Relaxed structures: P6/mmm CoSn(10-10) on Fm-3m CaO(100)

4 cells of CoSn(10-10) on 8 of CaO(100), with [1-21-3] along [011]; the film is strained by +4.5% and +0.6% in the plane and −1.6% along its normal. The learned potential PET-MAD placed the film on the substrate, for up to three pairs of terminations. DFT then relaxed up to 6 Å on each side of the interface, with the rest of the substrate held and the rest of the film rigid, and the same atoms of each slab alone.

The interface (64 Ca, 36 Co, 64 O and 36 Sn atoms), relaxed in r2SCAN+rVV10:
200
Lattice="-6.7783 0 0 -3.3892 -13.5567 0 0 0 44.8" pbc="T T F"
Ca -8.472 -11.865 6.886
Ca -5.083 -11.865 6.886
O -6.779 -10.171 6.917
O -3.39 -10.171 6.917
Ca -8.472 -8.476 6.886
Ca -5.083 -8.476 6.886
O -6.779 -6.781 6.917
O -3.39 -6.781 6.917
Ca -5.083 -5.087 6.886
Ca -1.694 -5.087 6.886
O -6.779 -3.392 6.917
O -3.39 -3.392 6.917
Ca -5.083 -1.698 6.886
Ca -1.694 -1.698 6.886
O -3.39 -0.003 6.917
O -0.001 -0.003 6.917
O -8.474 -11.862 9.262
O -5.085 -11.862 9.262
Ca -6.778 -10.169 9.252
Ca -3.389 -10.169 9.252
O -8.474 -8.473 9.262
O -5.085 -8.473 9.262
Ca -6.778 -6.779 9.252
Ca -3.389 -6.779 9.252
O -5.085 -5.084 9.262
O -1.695 -5.084 9.262
Ca -6.778 -3.39 9.252
Ca -3.389 -3.39 9.252
O -5.085 -1.695 9.262
O -1.695 -1.695 9.262
Ca -6.778 -0.001 9.252
Ca -3.389 -0.001 9.252
Ca -8.473 -11.862 11.644
Ca -5.084 -11.862 11.644
O -6.778 -10.167 11.644
O -3.389 -10.167 11.644
Ca -8.473 -8.473 11.644
Ca -5.084 -8.473 11.644
O -6.778 -6.778 11.644
O -3.389 -6.778 11.644
Ca -5.084 -5.084 11.644
Ca -1.695 -5.084 11.644
O -6.778 -3.389 11.644
O -3.389 -3.389 11.644
Ca -5.084 -1.695 11.644
Ca -1.695 -1.695 11.644
O -3.389 0 11.644
O 0 0 11.644
O -8.473 -11.862 14.04
O -5.084 -11.862 14.04
Ca -6.778 -10.167 14.04
Ca -3.389 -10.167 14.04
O -8.473 -8.473 14.04
O -5.084 -8.473 14.04
Ca -6.778 -6.778 14.04
Ca -3.389 -6.778 14.04
O -5.084 -5.084 14.04
O -1.695 -5.084 14.04
Ca -6.778 -3.389 14.04
Ca -3.389 -3.389 14.04
O -5.084 -1.695 14.04
O -1.695 -1.695 14.04
Ca -3.389 0 14.04
Ca 0 0 14.04
Ca -8.473 -11.862 16.437
Ca -5.084 -11.862 16.437
O -6.778 -10.167 16.437
O -3.389 -10.167 16.437
Ca -8.473 -8.473 16.437
Ca -5.084 -8.473 16.437
O -6.778 -6.778 16.437
O -3.389 -6.778 16.437
Ca -5.084 -5.084 16.437
Ca -1.695 -5.084 16.437
O -6.778 -3.389 16.437
O -3.389 -3.389 16.437
Ca -5.084 -1.695 16.437
Ca -1.695 -1.695 16.437
O -3.389 0 16.437
O 0 0 16.437
O -8.473 -11.862 18.833
O -5.084 -11.862 18.833
Ca -6.778 -10.167 18.833
Ca -3.389 -10.167 18.833
O -8.473 -8.473 18.833
O -5.084 -8.473 18.833
Ca -6.778 -6.778 18.833
Ca -3.389 -6.778 18.833
O -5.084 -5.084 18.833
O -1.695 -5.084 18.833
Ca -6.778 -3.389 18.833
Ca -3.389 -3.389 18.833
O -5.084 -1.695 18.833
O -1.695 -1.695 18.833
Ca -3.389 0 18.833
Ca 0 0 18.833
Ca -8.455 -11.87 21.225
Ca -5.078 -11.855 21.227
O -6.794 -10.171 21.221
Ca -8.515 -8.476 21.209
Ca -5.066 -8.477 21.233
O -6.758 -6.778 21.183
O -3.439 -6.767 21.237
Ca -5.101 -5.085 21.221
Ca -1.709 -5.077 21.187
O -6.79 -3.389 21.235
O -3.39 -3.386 21.194
Ca -5.082 -1.697 21.208
Ca -1.686 -1.697 21.219
O -6.769 -0.003 21.211
O -3.373 -0.005 21.249
O -3.371 -10.187 21.254
O -1.753 -5.084 23.431
O -5.006 -11.874 23.478
O -8.525 -8.48 23.471
Ca -6.871 -6.737 23.471
Ca -3.401 -3.387 23.504
O -5.073 -1.715 23.451
Ca -6.75 -0.008 23.531
Ca -6.835 -10.148 23.556
O -5.106 -8.43 23.631
Ca -3.347 -6.735 23.72
Ca -6.786 -3.39 23.725
Ca -3.338 -0.041 23.728
O -8.366 -11.885 23.849
Ca -3.37 -10.203 23.758
O -5.186 -5.133 23.777
O -1.684 -1.737 23.81
Co -5.287 -8.383 25.501
Co -5.435 -5.293 25.83
Co -7.952 -12.076 25.927
Co -1.638 -1.887 25.893
Sn -5.757 -10.625 26.314
Sn -7.431 -7.331 26.37
Sn -3.611 -3.627 26.407
Sn -6.357 -0.299 26.411
Sn -7.047 -3.672 27.184
Sn -2.99 -0.237 27.269
Sn -4.405 -7.017 27.42
Sn -8.92 -10.379 27.461
Co -4.43 -9.571 28.26
Co -2.178 -7.87 28.335
Co -8.597 -12.969 28.432
Co -6.771 -6.063 28.418
Co -4.812 -4.527 28.406
Co -2.558 -2.736 28.414
Co -0.652 -1.174 28.418
Co -6.626 -11.385 28.464
Sn -4.216 -12.15 29.023
Sn -2.371 -5.289 29.018
Sn -5.01 -1.978 29.03
Sn -6.679 -8.748 29.074
Sn -3.308 -8.729 30.525
Sn -7.58 -12.145 30.634
Co -5.418 -10.447 30.56
Co -7.919 -7.001 30.551
Sn -5.805 -5.323 30.624
Co -3.703 -3.645 30.561
Sn -1.606 -1.957 30.629
Co -6.292 -0.284 30.562
Sn -4.144 -12.124 32.069
Sn -6.686 -8.735 32.069
Sn -2.449 -5.346 32.069
Sn -4.991 -1.956 32.069
Co -8.592 -12.97 32.789
Co -6.473 -11.275 32.792
Co -4.356 -9.58 32.789
Co -2.237 -7.886 32.792
Co -6.898 -6.191 32.789
Co -4.779 -4.497 32.792
Co -2.661 -2.802 32.789
Co -0.542 -1.107 32.792
Sn -8.804 -10.427 33.554
Sn -4.568 -7.038 33.554
Sn -7.109 -3.648 33.554
Sn -2.873 -0.259 33.554
Sn -5.413 -10.434 34.955
Sn -7.955 -7.045 34.955
Sn -3.719 -3.656 34.955
Sn -6.261 -0.267 34.955
Co -7.536 -12.125 35.051
Co -3.3 -8.735 35.051
Co -5.842 -5.346 35.051
Co -1.605 -1.957 35.051
Sn -8.807 -10.43 36.665
Sn -4.571 -7.041 36.665
Sn -7.112 -3.652 36.665
Sn -2.876 -0.263 36.665
Co -8.662 -13.014 37.103
Co -6.411 -11.239 37.103
Co -4.425 -9.625 37.103
Co -2.174 -7.85 37.103
Co -6.967 -6.236 37.103
Co -4.716 -4.46 37.103
Co -2.73 -2.846 37.103
Co -0.48 -1.071 37.103
Sn -4.147 -12.124 37.941
Sn -6.689 -8.735 37.941
Sn -2.453 -5.346 37.941
Sn -4.995 -1.957 37.941

The strained slab of P6/mmm CoSn(10-10) alone (36 Co and 36 Sn atoms), relaxed in r2SCAN+rVV10:
72
Lattice="-6.7783 0 0 -3.3892 -13.5567 0 0 0 25.6" pbc="T T F"
Co -7.543 -12.135 6.945
Sn -5.42 -10.443 6.937
Co -3.304 -8.744 6.946
Sn -7.963 -7.053 6.937
Co -5.841 -5.351 6.946
Sn -3.726 -3.663 6.937
Co -1.606 -1.963 6.945
Sn -6.268 -0.275 6.937
Sn -8.811 -10.439 8.227
Sn -4.576 -7.05 8.226
Sn -7.119 -3.661 8.227
Sn -2.881 -0.272 8.226
Co -8.575 -12.964 9.117
Co -6.506 -11.302 9.117
Co -4.338 -9.575 9.117
Co -2.271 -7.913 9.118
Co -6.881 -6.186 9.116
Co -4.813 -4.524 9.118
Co -2.645 -2.797 9.117
Co -0.576 -1.135 9.118
Sn -4.152 -12.133 9.772
Sn -6.694 -8.744 9.772
Sn -2.458 -5.355 9.772
Sn -4.999 -1.966 9.772
Sn -7.54 -12.132 11.325
Co -5.423 -10.438 11.308
Sn -3.304 -8.743 11.325
Co -7.964 -7.048 11.308
Sn -5.846 -5.353 11.325
Co -3.728 -3.659 11.308
Sn -1.609 -1.964 11.324
Co -6.269 -0.27 11.308
Sn -4.151 -12.131 12.807
Sn -6.693 -8.742 12.807
Sn -2.456 -5.352 12.807
Sn -4.998 -1.963 12.807
Co -8.599 -12.976 13.527
Co -6.48 -11.282 13.53
Co -4.363 -9.587 13.527
Co -2.244 -7.893 13.53
Co -6.905 -6.198 13.527
Co -4.785 -4.503 13.53
Co -2.668 -2.809 13.527
Co -0.549 -1.114 13.53
Sn -8.811 -10.434 14.292
Sn -4.574 -7.045 14.292
Sn -7.116 -3.655 14.292
Sn -2.88 -0.266 14.292
Sn -5.42 -10.441 15.693
Sn -7.962 -7.052 15.693
Sn -3.726 -3.663 15.693
Sn -6.268 -0.274 15.693
Co -7.543 -12.132 15.79
Co -3.307 -8.742 15.79
Co -5.849 -5.353 15.79
Co -1.612 -1.964 15.79
Sn -8.814 -10.437 17.404
Sn -4.577 -7.048 17.404
Sn -7.119 -3.659 17.404
Sn -2.883 -0.27 17.404
Co -8.668 -13.021 17.842
Co -6.418 -11.246 17.841
Co -4.432 -9.632 17.842
Co -2.181 -7.856 17.841
Co -6.974 -6.242 17.842
Co -4.723 -4.467 17.841
Co -2.737 -2.853 17.842
Co -0.486 -1.078 17.841
Sn -4.154 -12.131 18.68
Sn -6.696 -8.742 18.68
Sn -2.46 -5.353 18.68
Sn -5.001 -1.964 18.68

The interface (64 Ca, 36 Co, 64 O and 36 Sn atoms), relaxed in r2SCAN+rVV10:
200
Lattice="-6.7783 0 0 -3.3892 -13.5567 0 0 0 44.8" pbc="T T F"
Ca -8.472 -11.865 6.923
Ca -5.083 -11.865 6.923
Ca -8.472 -8.476 6.923
Ca -5.083 -8.476 6.923
Ca -5.083 -5.087 6.923
Ca -1.694 -5.087 6.923
Ca -5.083 -1.698 6.923
Ca -1.694 -1.698 6.923
O -6.779 -10.171 6.954
O -3.39 -10.171 6.954
O -6.779 -6.781 6.954
O -3.39 -6.781 6.954
O -6.779 -3.392 6.954
O -3.39 -3.392 6.954
O -3.39 -0.003 6.954
O -0.001 -0.003 6.954
O -8.474 -11.862 9.299
O -5.085 -11.862 9.299
Ca -6.778 -10.169 9.289
Ca -3.389 -10.169 9.289
O -8.474 -8.473 9.299
O -5.085 -8.473 9.299
Ca -6.778 -6.779 9.289
Ca -3.389 -6.779 9.289
O -5.085 -5.084 9.299
O -1.695 -5.084 9.299
Ca -6.778 -3.39 9.289
Ca -3.389 -3.39 9.289
O -5.085 -1.695 9.299
O -1.695 -1.695 9.299
Ca -6.778 -0.001 9.289
Ca -3.389 -0.001 9.289
Ca -8.473 -11.862 11.68
Ca -5.084 -11.862 11.68
O -6.778 -10.167 11.68
O -3.389 -10.167 11.68
Ca -8.473 -8.473 11.68
Ca -5.084 -8.473 11.68
O -6.778 -6.778 11.68
O -3.389 -6.778 11.68
Ca -5.084 -5.084 11.68
Ca -1.695 -5.084 11.68
O -6.778 -3.389 11.68
O -3.389 -3.389 11.68
Ca -5.084 -1.695 11.68
Ca -1.695 -1.695 11.68
O -3.389 0 11.68
O 0 0 11.68
O -8.473 -11.862 14.077
O -5.084 -11.862 14.077
Ca -6.778 -10.167 14.077
Ca -3.389 -10.167 14.077
O -8.473 -8.473 14.077
O -5.084 -8.473 14.077
Ca -6.778 -6.778 14.077
Ca -3.389 -6.778 14.077
O -5.084 -5.084 14.077
O -1.695 -5.084 14.077
Ca -6.778 -3.389 14.077
Ca -3.389 -3.389 14.077
O -5.084 -1.695 14.077
O -1.695 -1.695 14.077
Ca -3.389 0 14.077
Ca 0 0 14.077
Ca -8.473 -11.862 16.474
Ca -5.084 -11.862 16.474
O -6.778 -10.167 16.474
O -3.389 -10.167 16.474
Ca -8.473 -8.473 16.474
Ca -5.084 -8.473 16.474
O -6.778 -6.778 16.474
O -3.389 -6.778 16.474
Ca -5.084 -5.084 16.474
Ca -1.695 -5.084 16.474
O -6.778 -3.389 16.474
O -3.389 -3.389 16.474
Ca -5.084 -1.695 16.474
Ca -1.695 -1.695 16.474
O -3.389 0 16.474
O 0 0 16.474
O -8.473 -11.862 18.87
O -5.084 -11.862 18.87
Ca -6.778 -10.167 18.87
Ca -3.389 -10.167 18.87
O -8.473 -8.473 18.87
O -5.084 -8.473 18.87
Ca -6.778 -6.778 18.87
Ca -3.389 -6.778 18.87
O -5.084 -5.084 18.87
O -1.695 -5.084 18.87
Ca -6.778 -3.389 18.87
Ca -3.389 -3.389 18.87
O -5.084 -1.695 18.87
O -1.695 -1.695 18.87
Ca -3.389 0 18.87
Ca 0 0 18.87
Ca -5.092 -5.088 21.243
Ca -1.685 -5.08 21.243
O -3.4 -13.555 21.296
O -6.795 -13.549 21.258
Ca -8.471 -11.863 21.252
Ca -5.082 -11.862 21.258
O -6.764 -10.169 21.296
O -3.368 -10.177 21.258
Ca -8.447 -8.47 21.255
Ca -5.056 -8.469 21.261
O -6.741 -6.804 21.254
O -3.392 -6.786 21.26
O -6.814 -3.364 21.253
O -3.385 -3.381 21.261
Ca -5.107 -1.698 21.255
Ca -1.72 -1.699 21.26
O -5.08 -11.863 23.509
O -8.417 -8.482 23.51
O -5.108 -5.085 23.513
O -1.67 -5.083 23.511
O -5.134 -1.687 23.51
Ca -6.824 -13.542 23.625
Ca -3.336 -10.185 23.624
Ca -3.293 -6.707 23.647
Ca -3.485 -3.461 23.648
Ca -6.71 -10.137 23.718
Ca -6.765 -6.78 23.661
Ca -6.79 -3.39 23.661
Ca -0.059 -0.029 23.718
O -8.468 -11.863 23.759
O -4.957 -8.49 23.771
O -1.813 -1.68 23.773
Sn -8.457 -11.864 26.038
Sn -4.4 -8.485 26.082
Sn -2.342 -1.687 26.076
Sn -6.756 -5.085 26.458
Co -6.208 -12.805 26.906
Co -3.923 -10.922 26.909
Co -8.808 -9.4 26.888
Co -4.709 -0.772 26.888
Co -6.522 -7.542 27.017
Co -4.498 -6.027 26.969
Co -2.239 -4.147 26.966
Co -6.996 -2.629 27.015
Sn -3.745 -13.529 27.418
Sn -6.386 -10.201 27.418
Sn -2.163 -6.834 27.4
Sn -4.574 -3.337 27.4
Co -5.064 -11.865 28.969
Co -7.654 -8.512 28.991
Co -3.368 -5.085 28.993
Co -5.863 -1.661 28.99
Sn -2.962 -10.165 29.11
Sn -3.775 -0.006 29.109
Sn -5.474 -6.797 29.153
Sn -1.261 -3.373 29.152
Sn -3.791 -13.553 30.499
Sn -6.335 -10.176 30.499
Sn -2.095 -6.78 30.496
Sn -4.642 -3.391 30.496
Co -6.122 -12.711 31.273
Co -4.004 -11.016 31.27
Co -8.664 -9.322 31.273
Co -6.546 -7.627 31.27
Co -4.427 -5.932 31.273
Co -2.31 -4.238 31.27
Co -6.969 -2.543 31.273
Co -4.852 -0.849 31.27
Sn -8.452 -11.864 31.992
Sn -4.216 -8.475 31.992
Sn -6.758 -5.086 31.992
Sn -2.521 -1.697 31.992
Sn -5.06 -11.87 33.478
Co -2.944 -10.171 33.491
Sn -7.602 -8.48 33.478
Co -5.486 -6.782 33.491
Sn -3.366 -5.091 33.478
Co -1.249 -3.392 33.491
Sn -5.907 -1.702 33.478
Co -3.791 -0.003 33.491
Sn -8.455 -11.867 35.012
Sn -4.218 -8.477 35.012
Sn -6.76 -5.088 35.012
Sn -2.524 -1.699 35.012
Co -6.099 -12.698 35.697
Co -4.033 -11.034 35.697
Co -8.641 -9.309 35.697
Co -6.574 -7.644 35.697
Co -4.405 -5.92 35.697
Co -2.338 -4.255 35.697
Co -6.946 -2.531 35.697
Co -4.88 -0.866 35.697
Sn -6.336 -10.173 36.558
Sn -2.099 -6.784 36.558
Sn -4.641 -3.394 36.558
Sn -0.405 -0.005 36.558
Co -5.062 -11.866 37.844
Co -7.604 -8.477 37.844
Co -3.368 -5.088 37.844
Co -5.91 -1.698 37.844
Sn -2.94 -10.178 37.884
Sn -5.482 -6.789 37.884
Sn -1.245 -3.4 37.884
Sn -3.787 -0.011 37.884

The strained slab of P6/mmm CoSn(10-10) alone (36 Co and 36 Sn atoms), relaxed in r2SCAN+rVV10:
72
Lattice="-6.7783 0 0 -3.3892 -13.5567 0 0 0 25.6" pbc="T T F"
Sn -8.446 -11.864 7.011
Sn -4.21 -8.475 7.011
Sn -6.751 -5.086 7.011
Sn -2.515 -1.697 7.011
Co -6.194 -12.772 7.768
Co -3.92 -10.957 7.768
Co -8.736 -9.382 7.768
Co -6.462 -7.568 7.768
Co -4.499 -5.993 7.768
Co -2.225 -4.179 7.768
Co -7.041 -2.604 7.768
Co -4.767 -0.789 7.768
Sn -6.328 -10.17 8.214
Sn -2.091 -6.781 8.214
Sn -4.633 -3.391 8.214
Sn -0.397 -0.002 8.214
Co -5.056 -11.864 9.8
Co -7.598 -8.475 9.8
Co -3.362 -5.086 9.8
Co -5.904 -1.697 9.8
Sn -2.938 -10.169 9.93
Sn -5.479 -6.779 9.93
Sn -1.243 -3.39 9.93
Sn -3.785 -0.001 9.93
Sn -6.327 -10.169 11.3
Sn -2.091 -6.78 11.3
Sn -4.632 -3.391 11.3
Sn -0.396 -0.002 11.3
Co -6.115 -12.71 12.072
Co -3.997 -11.016 12.069
Co -8.657 -9.321 12.072
Co -6.539 -7.627 12.069
Co -4.42 -5.932 12.072
Co -2.303 -4.238 12.069
Co -6.962 -2.543 12.072
Co -4.845 -0.848 12.069
Sn -8.445 -11.864 12.792
Sn -4.209 -8.475 12.792
Sn -6.75 -5.086 12.792
Sn -2.514 -1.697 12.792
Sn -5.053 -11.869 14.278
Co -2.937 -10.171 14.291
Sn -7.595 -8.48 14.278
Co -5.479 -6.781 14.291
Sn -3.358 -5.091 14.278
Co -1.242 -3.392 14.291
Sn -5.9 -1.702 14.278
Co -3.784 -0.003 14.291
Sn -8.448 -11.866 15.811
Sn -4.211 -8.477 15.811
Sn -6.753 -5.088 15.811
Sn -2.517 -1.699 15.811
Co -6.092 -12.698 16.497
Co -4.026 -11.033 16.497
Co -8.634 -9.309 16.497
Co -6.567 -7.644 16.497
Co -4.397 -5.919 16.497
Co -2.331 -4.255 16.497
Co -6.939 -2.53 16.497
Co -4.873 -0.866 16.497
Sn -6.329 -10.172 17.358
Sn -2.092 -6.783 17.358
Sn -4.634 -3.394 17.358
Sn -0.398 -0.005 17.358
Co -5.055 -11.866 18.643
Co -7.597 -8.477 18.643
Co -3.361 -5.087 18.643
Co -5.902 -1.698 18.643
Sn -2.933 -10.178 18.683
Sn -5.475 -6.789 18.683
Sn -1.238 -3.4 18.683
Sn -3.78 -0.011 18.683
